Relaxed crystal structures

MnGa(BO3)2 (P-1), relaxed in r2SCAN+U:
{"group": "P-1", "cell": {"a": 4.585, "b": 4.701, "c": 5.644, "alpha": 117.85, "beta": 116.35, "gamma": 58.65}, "sites": [["Mn", "1c", 0, 0.5, 0], ["Ga", "1f", 0.5, 0, 0.5], ["B", "2i", 0.7561, 0.2359, 0.255], ["O", "2i", 0.4503, 0.5383, 0.2496], ["O", "2i", 0.0606, 0.231, 0.2664], ["O", "2i", 0.7466, 0.9412, 0.2467]]}
